Relaxed structures from a DFT study of Si on Ga's site at the As core of the 30° Shockley partial in GaAs (F-43m)

They can include metastable forms and reference structures, such as a clean host or a free molecule. Learned potentials proposed many of the starting structures, and made any amorphous part.

The defect in the dipole's cell (As288Ga287Si, charge -1), relaxed in r2SCAN:
576
Lattice="21.4436 -19.6645 0.9696 20.3312 19.6645 -0.8532 0 0 16.0337" pbc="T T T"
As 12.495 9.396 -0.356
Ga 28.73 10.257 -0.285
As 17.193 6.128 -0.183
As 24.157 6.13 -0.152
Ga 26.463 6.952 -0.205
As 19.493 9.396 -0.162
As 26.434 9.406 -0.208
Ga 14.829 10.21 -0.231
Ga 21.811 10.214 -0.156
As 14.855 12.671 -0.203
Ga 17.257 3.675 -0.116
Ga 24.222 3.677 -0.098
Ga 19.515 6.941 -0.149
As 21.82 12.669 -0.121
Ga 17.188 13.485 -0.13
Ga 24.135 13.494 -0.15
As 24.176 15.948 -0.075
As 17.251 15.94 -0.044
Ga 19.584 16.774 -0.017
Ga 15.082 0.418 0.081
Ga 26.861 -2.859 0.236
As 12.751 -0.412 0.183
Ga 12.915 -2.885 0.3
As 29.296 -6.942 0.402
As 31.643 -3.589 0.395
Ga 10.68 -6.131 0.471
Ga 31.624 -6.071 0.496
As 10.629 -3.678 0.46
As 8.387 -6.97 0.598
Ga 6.16 -2.893 0.715
As 6.331 -0.432 0.848
Ga 33.999 -2.809 0.862
Ga 4.045 0.417 0.945
As 41.207 -0.427 1.109
Ga 38.924 0.412 1.166
As 4.24 2.876 1.202
As 34.159 -0.367 1.28
Ga 6.59 3.689 1.268
As 6.64 6.146 1.368
Ga 34.489 3.748 1.506
As 34.528 6.19 1.534
Ga 8.985 6.92 1.556
Ga 11.329 10.249 1.619
As 11.412 2.72 1.719
As 32.189 2.997 1.674
As 13.673 6.096 1.728
Ga 29.91 7.008 1.67
As 29.891 9.448 1.692
Ga 13.746 3.629 1.817
Ga 27.681 3.684 1.849
As 27.624 6.141 1.79
Ga 16.006 6.926 1.807
As 15.996 9.388 1.786
As 22.969 9.397 1.844
Ga 18.324 10.208 1.839
Ga 25.279 10.219 1.807
As 25.277 12.67 1.842
As 18.437 2.858 1.908
As 25.384 2.858 1.909
Ga 20.749 3.674 1.918
As 20.684 6.127 1.862
Ga 22.997 6.944 1.853
As 18.343 12.666 1.875
Ga 20.666 13.489 1.892
As 23.222 -0.42 2.045
As 30.042 -0.41 1.953
Ga 18.579 0.409 2.042
Ga 25.521 0.404 2.008
As 20.721 15.946 1.976
Ga 23.044 16.782 1.953
As 16.283 -0.42 2.069
As 18.729 -16.789 2.21
Ga 21.044 -15.96 2.178
As 21.046 -3.687 2.186
Ga 16.398 -2.873 2.202
Ga 23.357 -2.871 2.19
Si 11.587 0.344 2.157
As 21.107 -13.504 2.253
Ga 16.499 -12.667 2.311
Ga 23.428 -12.686 2.264
As 16.503 -10.217 2.331
As 23.451 -10.229 2.29
Ga 18.812 -9.406 2.289
Ga 25.776 -9.418 2.334
As 18.791 -6.954 2.27
As 25.769 -6.96 2.306
Ga 14.149 -6.151 2.339
Ga 21.103 -6.14 2.255
As 14.102 -3.699 2.283
As 28.053 -3.682 2.284
Ga 30.372 -2.823 2.32
Ga 11.869 -9.407 2.442
Ga 28.094 -6.139 2.378
Ga 32.167 0.656 2.375
As 30.452 -10.266 2.485
As 11.844 -6.958 2.454
As 32.794 -6.938 2.537
Ga 9.556 -2.883 2.54
Ga 7.251 -6.167 2.631
As 7.267 -3.724 2.7
Ga 35.135 -6.152 2.758
As 35.189 -3.694 2.844
Ga 37.546 -2.892 2.939
As 2.875 -0.416 2.943
Ga 7.488 0.425 2.862
Ga 0.579 0.415 3.016
As 9.675 -0.53 3.168
As 37.783 -0.439 3.15
Ga 35.502 0.364 3.247
As 7.752 2.854 3.287
As 35.616 2.853 3.459
Ga 10.131 3.556 3.634
As 10.163 6.049 3.59
Ga 33.377 7.002 3.551
Ga 31.084 3.852 3.688
As 31.05 6.267 3.678
Ga 12.486 6.919 3.704
As 12.494 9.396 3.65
Ga 28.737 10.229 3.722
As 28.842 2.863 3.841
As 17.195 6.128 3.827
Ga 26.466 6.952 3.801
As 19.493 9.395 3.845
As 26.434 9.401 3.799
Ga 14.825 10.214 3.777
As 14.848 12.678 3.806
As 14.95 2.847 3.857
As 21.919 2.854 3.932
Ga 17.265 3.678 3.896
Ga 24.221 3.672 3.908
As 24.161 6.126 3.855
Ga 19.516 6.942 3.858
Ga 21.811 10.214 3.852
As 21.818 12.669 3.887
Ga 17.181 13.487 3.882
Ga 24.132 13.494 3.861
As 24.173 15.949 3.938
As 19.761 -0.417 4.05
Ga 22.057 0.402 4.036
Ga 28.914 0.382 3.978
As 17.237 15.943 3.974
Ga 19.569 16.777 3.993
As 12.829 -0.405 4.127
As 26.63 -0.423 4.054
Ga 15.139 0.404 4.063
As 22.19 -16.786 4.173
Ga 17.578 -15.965 4.231
Ga 24.523 -15.962 4.184
As 17.575 -3.689 4.204
As 24.533 -3.694 4.218
Ga 19.876 -2.869 4.177
As 17.64 -13.505 4.297
As 24.587 -13.503 4.269
Ga 19.951 -12.686 4.265
Ga 26.92 -12.691 4.335
As 19.968 -10.229 4.29
Ga 15.347 -9.408 4.345
Ga 22.284 -9.413 4.29
As 15.325 -6.96 4.328
As 22.268 -6.958 4.269
Ga 17.629 -6.141 4.272
Ga 24.588 -6.148 4.295
Ga 12.931 -2.898 4.282
Ga 26.85 -2.868 4.252
As 13.043 -10.224 4.419
As 26.951 -10.227 4.354
As 29.298 -6.939 4.41
As 31.657 -3.587 4.4
Ga 29.286 -9.415 4.461
Ga 10.708 -6.197 4.506
Ga 31.628 -6.071 4.501
As 10.667 -3.76 4.526
As 8.397 -6.995 4.611
Ga 6.154 -2.877 4.736
Ga 34.037 -2.847 4.854
As 6.316 -0.413 4.87
Ga 32.25 0.652 4.859
Ga 4.029 0.417 4.971
As 41.169 -0.422 5.117
Ga 38.876 0.413 5.196
As 4.232 2.876 5.218
As 34.37 -0.432 5.275
Ga 6.581 3.686 5.29
As 6.639 6.144 5.381
Ga 34.509 3.753 5.479
As 34.534 6.193 5.533
As 32.226 2.976 5.637
Ga 8.987 6.912 5.559
Ga 11.327 10.249 5.626
As 11.379 2.777 5.712
As 13.677 6.103 5.735
Ga 29.904 7.007 5.711
As 29.893 9.441 5.716
Ga 13.718 3.636 5.817
Ga 27.672 3.685 5.828
As 27.618 6.139 5.799
Ga 16.008 6.931 5.815
As 15.997 9.39 5.792
Ga 18.325 10.206 5.846
Ga 25.273 10.203 5.816
As 30.239 -0.352 5.949
As 18.447 2.857 5.917
As 25.377 2.855 5.919
Ga 20.755 3.673 5.928
As 20.685 6.125 5.869
Ga 22.997 6.938 5.858
As 22.963 9.39 5.852
As 18.342 12.662 5.88
As 25.262 12.651 5.852
Ga 20.662 13.486 5.899
Ga 18.609 0.407 6.041
Ga 25.485 0.402 6.043
As 20.711 15.941 5.979
Ga 23.027 16.78 5.96
As 16.325 -0.425 6.062
As 23.197 -0.424 6.067
As 18.716 -16.787 6.222
Ga 21.035 -15.959 6.189
As 21.042 -3.688 6.197
Ga 16.419 -2.877 6.204
Ga 23.352 -2.874 6.201
Ga 11.59 0.357 6.184
As 21.103 -13.502 6.262
Ga 16.504 -12.666 6.315
Ga 23.425 -12.682 6.273
As 16.505 -10.217 6.34
As 23.451 -10.224 6.299
Ga 18.813 -9.405 6.298
Ga 25.778 -9.411 6.347
As 18.79 -6.953 6.279
As 25.775 -6.951 6.317
Ga 14.166 -6.159 6.338
Ga 21.1 -6.14 6.265
As 14.127 -3.702 6.271
As 28.074 -3.662 6.289
Ga 30.4 -2.785 6.319
Ga 11.889 -9.467 6.448
Ga 28.104 -6.125 6.385
As 30.452 -10.271 6.49
As 11.888 -7.039 6.454
As 32.789 -6.938 6.546
Ga 7.235 -6.203 6.635
Ga 9.541 -3.024 6.607
As 7.23 -3.766 6.715
Ga 35.129 -6.151 6.776
As 35.172 -3.691 6.878
As 2.834 -0.418 6.942
Ga 37.523 -2.879 6.956
Ga 0.558 0.419 7.008
Ga 7.338 0.412 6.964
As 9.515 -0.632 7.239
As 37.699 -0.417 7.192
Ga 35.406 0.446 7.33
As 7.753 2.838 7.303
As 35.595 2.906 7.48
Ga 10.144 3.583 7.64
As 10.155 6.068 7.607
Ga 33.38 6.974 7.566
Ga 31.084 3.727 7.676
As 31.071 6.178 7.678
Ga 12.486 6.924 7.709
As 12.493 9.4 7.657
Ga 28.728 10.23 7.731
As 28.812 2.883 7.84
As 17.197 6.13 7.833
Ga 26.46 6.94 7.812
As 26.43 9.391 7.809
Ga 14.827 10.211 7.784
As 14.852 12.672 7.812
Ga 28.996 0.439 7.914
As 14.95 2.845 7.851
As 21.92 2.852 7.945
Ga 17.262 3.678 7.897
Ga 24.222 3.673 7.919
As 24.155 6.124 7.865
Ga 19.517 6.941 7.866
As 19.49 9.394 7.854
Ga 21.808 10.21 7.861
As 21.808 12.663 7.897
Ga 17.184 13.484 7.886
Ga 24.12 13.483 7.87
As 24.143 15.935 7.946
As 26.695 -0.411 8.035
As 17.241 15.94 7.971
Ga 19.569 16.775 7.999
As 12.954 -0.463 8.1
As 19.749 -0.418 8.073
Ga 15.201 0.403 8.056
Ga 22.042 0.4 8.058
As 22.184 -16.784 8.181
Ga 17.576 -15.956 8.247
Ga 24.515 -15.956 8.196
As 17.575 -3.691 8.219
As 24.539 -3.685 8.227
Ga 19.875 -2.869 8.19
As 17.636 -13.497 8.31
As 24.585 -13.499 8.277
Ga 19.948 -12.681 8.275
As 19.966 -10.224 8.301
Ga 22.284 -9.409 8.3
As 15.324 -6.963 8.341
As 22.269 -6.953 8.279
Ga 17.628 -6.143 8.285
Ga 24.591 -6.141 8.304
Ga 12.984 -2.921 8.29
Ga 26.859 -2.86 8.254
Ga 26.921 -12.697 8.35
As 13.044 -10.251 8.443
As 26.951 -10.232 8.365
Ga 15.343 -9.414 8.355
As 29.295 -6.942 8.418
As 31.642 -3.587 8.412
Ga 29.285 -9.418 8.468
Ga 10.736 -6.308 8.482
Ga 31.623 -6.07 8.512
As 10.757 -3.903 8.488
As 8.395 -7.002 8.615
Ga 6.113 -2.895 8.745
Ga 34 -2.808 8.878
As 6.152 -0.427 8.915
Ga 3.908 0.432 8.994
As 41.183 -0.426 9.115
Ga 38.907 0.413 9.176
As 4.219 2.879 9.23
As 34.163 -0.365 9.296
Ga 6.59 3.662 9.309
As 6.639 6.128 9.396
Ga 34.489 3.749 9.528
As 34.526 6.191 9.562
Ga 8.982 6.921 9.575
Ga 11.327 10.25 9.634
As 11.43 2.792 9.7
As 32.189 2.997 9.693
As 13.69 6.124 9.738
Ga 29.909 6.997 9.688
As 29.895 9.433 9.71
As 9.578 -0.638 9.803
Ga 13.741 3.665 9.814
As 27.622 6.134 9.808
Ga 16.017 6.943 9.822
As 16.001 9.4 9.802
Ga 25.275 10.209 9.822
As 18.44 2.858 9.924
As 25.382 2.855 9.928
Ga 20.749 3.674 9.935
Ga 27.679 3.679 9.868
As 20.684 6.126 9.878
Ga 22.996 6.94 9.87
As 22.965 9.392 9.86
Ga 18.326 10.212 9.856
As 18.338 12.667 9.892
As 25.269 12.657 9.854
Ga 20.658 13.487 9.911
As 30.043 -0.409 9.972
Ga 25.516 0.402 10.03
As 20.7 15.941 9.992
Ga 23.014 16.776 9.973
As 16.316 -0.421 10.094
As 23.214 -0.419 10.072
Ga 11.774 0.369 10.07
Ga 18.598 0.408 10.068
As 18.721 -16.787 10.227
Ga 21.034 -15.956 10.197
As 21.041 -3.684 10.21
Ga 16.418 -2.873 10.219
Ga 23.353 -2.87 10.21
As 21.103 -13.5 10.27
Ga 16.497 -12.664 10.332
Ga 23.424 -12.682 10.283
As 23.449 -10.226 10.308
Ga 18.809 -9.403 10.31
As 18.787 -6.95 10.295
As 25.768 -6.959 10.326
Ga 21.099 -6.137 10.276
As 14.134 -3.712 10.3
As 28.052 -3.683 10.302
Ga 30.372 -2.823 10.338
As 16.499 -10.212 10.357
Ga 25.775 -9.417 10.356
Ga 14.165 -6.163 10.355
Ga 28.094 -6.141 10.396
Ga 9.577 -3.024 10.439
Ga 32.17 0.656 10.394
As 30.449 -10.265 10.501
Ga 11.889 -9.467 10.47
As 11.886 -7.039 10.483
As 32.792 -6.938 10.553
Ga 7.242 -6.186 10.638
As 7.255 -3.746 10.701
Ga 35.134 -6.152 10.775
As 35.188 -3.694 10.862
Ga 7.493 0.359 10.863
Ga 37.544 -2.891 10.958
As 2.779 -0.424 10.975
Ga 0.513 0.421 11.041
As 37.784 -0.438 11.172
Ga 35.503 0.363 11.268
As 7.806 2.797 11.299
As 35.614 2.853 11.481
Ga 10.176 3.576 11.63
As 10.166 6.065 11.608
Ga 33.377 7.004 11.587
Ga 31.084 3.853 11.708
As 31.05 6.268 11.699
Ga 12.491 6.929 11.714
As 12.495 9.404 11.666
Ga 28.737 10.23 11.734
As 17.196 6.13 11.841
Ga 26.465 6.951 11.818
As 26.434 9.4 11.815
Ga 14.827 10.22 11.794
As 14.848 12.682 11.824
As 14.942 2.853 11.857
As 28.842 2.864 11.86
Ga 17.256 3.677 11.906
Ga 24.218 3.671 11.926
As 24.16 6.125 11.872
Ga 19.516 6.942 11.875
As 19.493 9.395 11.862
Ga 21.81 10.213 11.869
As 21.816 12.666 11.902
Ga 17.181 13.489 11.901
Ga 24.128 13.49 11.873
As 24.166 15.942 11.942
Ga 28.915 0.382 11.996
As 21.915 2.854 11.951
As 17.235 15.944 11.994
Ga 19.566 16.776 12.017
As 12.851 -0.434 12.148
As 19.743 -0.414 12.093
As 26.63 -0.423 12.073
Ga 15.122 0.404 12.063
Ga 22.045 0.402 12.066
As 22.176 -16.783 12.191
Ga 24.511 -15.955 12.208
As 17.567 -3.682 12.239
As 24.532 -3.692 12.237
Ga 19.87 -2.866 12.204
Ga 17.574 -15.964 12.251
As 17.638 -13.504 12.318
As 24.583 -13.499 12.288
Ga 19.949 -12.684 12.284
As 19.966 -10.227 12.31
Ga 22.282 -9.412 12.309
As 22.267 -6.957 12.288
Ga 17.623 -6.134 12.299
Ga 24.587 -6.145 12.313
Ga 12.949 -2.889 12.283
Ga 26.85 -2.868 12.27
Ga 26.921 -12.7 12.359
As 26.952 -10.234 12.373
Ga 15.342 -9.397 12.373
As 15.317 -6.946 12.366
As 29.299 -6.942 12.428
As 31.658 -3.588 12.418
As 13.042 -10.222 12.471
Ga 29.287 -9.419 12.481
Ga 10.711 -6.199 12.47
Ga 31.629 -6.073 12.519
As 10.689 -3.768 12.467
As 8.399 -6.994 12.617
Ga 6.14 -2.874 12.74
Ga 34.037 -2.848 12.873
As 6.258 -0.415 12.867
Ga 32.252 0.651 12.878
Ga 3.989 0.414 12.952
As 41.157 -0.423 13.159
Ga 38.868 0.411 13.228
As 4.233 2.868 13.225
As 34.372 -0.434 13.295
Ga 6.604 3.639 13.294
As 6.647 6.112 13.393
Ga 34.509 3.753 13.503
As 34.535 6.194 13.563
Ga 8.989 6.904 13.581
Ga 11.327 10.245 13.645
As 9.435 -0.569 13.731
As 11.422 2.799 13.711
As 32.226 2.976 13.656
As 13.689 6.126 13.747
Ga 29.905 7.019 13.729
As 29.89 9.456 13.735
Ga 13.73 3.667 13.821
Ga 27.672 3.69 13.846
As 27.62 6.146 13.817
Ga 16.016 6.943 13.829
As 16.003 9.4 13.808
Ga 25.276 10.212 13.83
As 18.434 2.858 13.933
As 25.378 2.858 13.936
Ga 20.747 3.671 13.945
As 20.683 6.124 13.887
Ga 22.996 6.94 13.876
As 22.966 9.393 13.868
Ga 18.329 10.212 13.863
As 18.347 12.667 13.898
As 25.271 12.661 13.861
Ga 20.669 13.489 13.917
As 30.242 -0.352 13.966
As 20.723 15.944 13.996
Ga 23.044 16.78 13.974
As 16.249 -0.413 14.112
As 23.196 -0.422 14.088
Ga 11.586 0.363 14.114
Ga 18.557 0.408 14.08
Ga 25.485 0.404 14.062
As 18.714 -16.788 14.24
Ga 21.031 -15.959 14.209
As 21.04 -3.687 14.219
Ga 16.39 -2.864 14.233
Ga 23.351 -2.873 14.22
As 21.102 -13.502 14.281
Ga 16.504 -12.663 14.336
Ga 23.424 -12.682 14.293
As 23.452 -10.224 14.317
Ga 18.812 -9.403 14.319
As 18.788 -6.951 14.302
As 25.777 -6.95 14.332
Ga 21.099 -6.139 14.285
As 14.09 -3.67 14.316
As 28.076 -3.663 14.306
Ga 30.401 -2.786 14.336
As 16.504 -10.213 14.363
Ga 25.778 -9.41 14.362
Ga 14.143 -6.128 14.372
Ga 28.106 -6.125 14.402
As 30.453 -10.277 14.512
Ga 11.87 -9.406 14.482
As 11.846 -6.959 14.49
Ga 9.526 -2.858 14.461
As 32.789 -6.941 14.565
Ga 7.242 -6.178 14.639
As 7.257 -3.743 14.702
Ga 35.129 -6.152 14.796
As 35.174 -3.692 14.897
Ga 7.549 0.365 14.901
Ga 37.525 -2.881 14.978
As 2.867 -0.42 14.966
Ga 0.583 0.416 15.038
As 37.7 -0.42 15.223
As 7.772 2.812 15.323
Ga 35.407 0.443 15.353
As 35.598 2.901 15.498
Ga 10.136 3.561 15.617
As 10.166 6.052 15.633
Ga 33.373 6.996 15.584
Ga 31.085 3.733 15.692
As 31.07 6.185 15.695
Ga 12.49 6.919 15.726
Ga 28.999 0.441 15.929
As 14.934 2.856 15.865
As 28.814 2.887 15.857
As 26.7 -0.41 16.049
As 21.918 2.855 15.961
As 19.737 -0.417 16.088
Ga 22.034 0.402 16.074
As 22.193 -16.785 16.194
Ga 24.525 -15.961 16.205
As 17.561 -3.687 16.237
As 24.542 -3.686 16.241
Ga 19.865 -2.869 16.209
Ga 17.578 -15.959 16.265
As 17.639 -13.501 16.327
As 24.589 -13.503 16.292
Ga 19.951 -12.683 16.293
As 19.97 -10.226 16.317
Ga 22.286 -9.41 16.317
As 22.273 -6.955 16.294
Ga 17.619 -6.14 16.303
Ga 24.593 -6.141 16.319
Ga 26.924 -12.699 16.352
As 26.952 -10.233 16.375
Ga 15.338 -9.404 16.374
As 15.312 -6.952 16.361
As 13.032 -10.22 16.463
Ga 29.286 -9.418 16.485
